Relaxed crystal structures

NaNO3 (Ccc2), relaxed in r2SCAN:
{"group": "Ccc2", "cell": {"a": 7.305, "b": 7.015, "c": 7.49}, "sites": [["Na", "4a", 0, 0, 0.5], ["N", "4c", 0.25, 0.25, 0.3209], ["O", "4c", 0.25, 0.25, 0.4881], ["O", "8d", 0.1397, 0.1458, 0.2388]]}

NaNO3 (Cc), relaxed in r2SCAN:
{"group": "Cc", "cell": {"a": 7.873, "b": 5.912, "c": 6.157, "beta": 122.25}, "sites": [["Na", "4a", 0, 0.1608, 0.5], ["N", "4a", 0.3547, 0.1976, 0.4148], ["O", "4a", 0.2772, 0.3396, 0.4911], ["O", "4a", 0.2959, -0.0021, 0.376], ["O", "4a", 0.4902, 0.2618, 0.3823]]}

NaNO3 (P63/mmc), relaxed in r2SCAN:
{"group": "P6_3/mmc", "cell": {"a": 5.202, "c": 6.32}, "sites": [["Na", "2a", 0, 0, 0], ["N", "2c", "1/3", "2/3", 0.25], ["O", "6h", 0.1948, 0.3896, 0.25]]}

NaNO3 (P63/m), relaxed in r2SCAN:
{"group": "P6_3/m", "cell": {"a": 4.952, "c": 6.093}, "sites": [["Na", "2b", 0, 0, 0], ["N", "2c", "1/3", "2/3", 0.25], ["O", "6h", 0.0885, 0.4066, 0.25]]}

NaNO3 (C2/c), relaxed in r2SCAN:
{"group": "C2/c", "cell": {"a": 4.816, "b": 9.372, "c": 6.329, "beta": 116.92}, "sites": [["Na", "4e", 0, 0.1149, 0.25], ["N", "4e", 0, -0.194, 0.25], ["O", "4e", 0, -0.3278, 0.25], ["O", "8f", -0.1583, -0.1271, 0.329]]}

NaNO3 (P-1), relaxed in r2SCAN:
{"group": "P-1", "cell": {"a": 4.814, "b": 5.306, "c": 6.331, "alpha": 101.17, "beta": 116.81, "gamma": 62}, "sites": [["Na", "2i", -0.1143, 0.2295, 0.2499], ["N", "2i", 0.1942, -0.3885, 0.2498], ["O", "2i", 0.3218, -0.6558, 0.2471], ["O", "2i", -0.0291, -0.2503, 0.3306], ["O", "2i", 0.2913, -0.2594, 0.1718]]}

NaNO2 (P-421m), relaxed in r2SCAN:
{"group": "P-42_1m", "cell": {"a": 4.738, "c": 5.371}, "sites": [["Na", "2c", 0, 0.5, 0.2856], ["N", "2c", 0, 0.5, 0.8214], ["O", "4e", 0.1575, 0.6575, 0.6951]]}

NaNO3 (Fdd2), relaxed in r2SCAN:
{"group": "Fdd2", "cell": {"a": 4.991, "b": 11.155, "c": 8.932}, "sites": [["Na", "8a", 0, 0, 0], ["N", "8a", 0, 0, 0.6689], ["O", "8a", 0, 0, 0.5292], ["O", "16b", -0.2022, 0.0356, 0.7397]]}

Na2(NO2)(NO3) (P1), relaxed in PBEsol:
{"group": "P1", "cell": {"a": 5.075, "b": 4.985, "c": 6.367, "alpha": 107, "beta": 117.3, "gamma": 60.63}, "sites": [["Na", "1a", 0, 0, 0], ["Na", "1a", 0.2764, 0.5256, 0.5089], ["N", "1a", 0.3395, 0.3292, -0.0077], ["N", "1a", 0.8493, 0.2173, 0.4988], ["O", "1a", 0.4843, 0.0422, -0.0187], ["O", "1a", 0.1176, 0.4674, 0.0756], ["O", "1a", 0.4118, 0.4859, 0.9218], ["O", "1a", 0.0718, 0.123, 0.4225], ["O", "1a", 0.8455, 0.0145, 0.5764]]}

Na2(NO2)(NO3) (P1), relaxed in r2SCAN:
{"group": "P1", "cell": {"a": 5.099, "b": 4.934, "c": 6.314, "alpha": 107.29, "beta": 118.74, "gamma": 59.51}, "sites": [["Na", "1a", 0, 0, 0], ["Na", "1a", 0.27, 0.5337, 0.5105], ["N", "1a", 0.3432, 0.3185, -0.0074], ["N", "1a", 0.8495, 0.2352, 0.498], ["O", "1a", 0.4884, 0.0264, -0.0205], ["O", "1a", 0.1202, 0.4602, 0.074], ["O", "1a", 0.4168, 0.4776, 0.9264], ["O", "1a", 0.0778, 0.12, 0.4254], ["O", "1a", 0.8271, 0.0401, 0.5715]]}
